Relaxed crystal structures

GdAu2 (P6222), relaxed in r2SCAN:
{"group": "P6_222", "cell": {"a": 5.247, "c": 8.237}, "sites": [["Gd", "3d", 0.5, 0, 0.5], ["Au", "6j", 0.1652, 0.3304, 0.5]]}
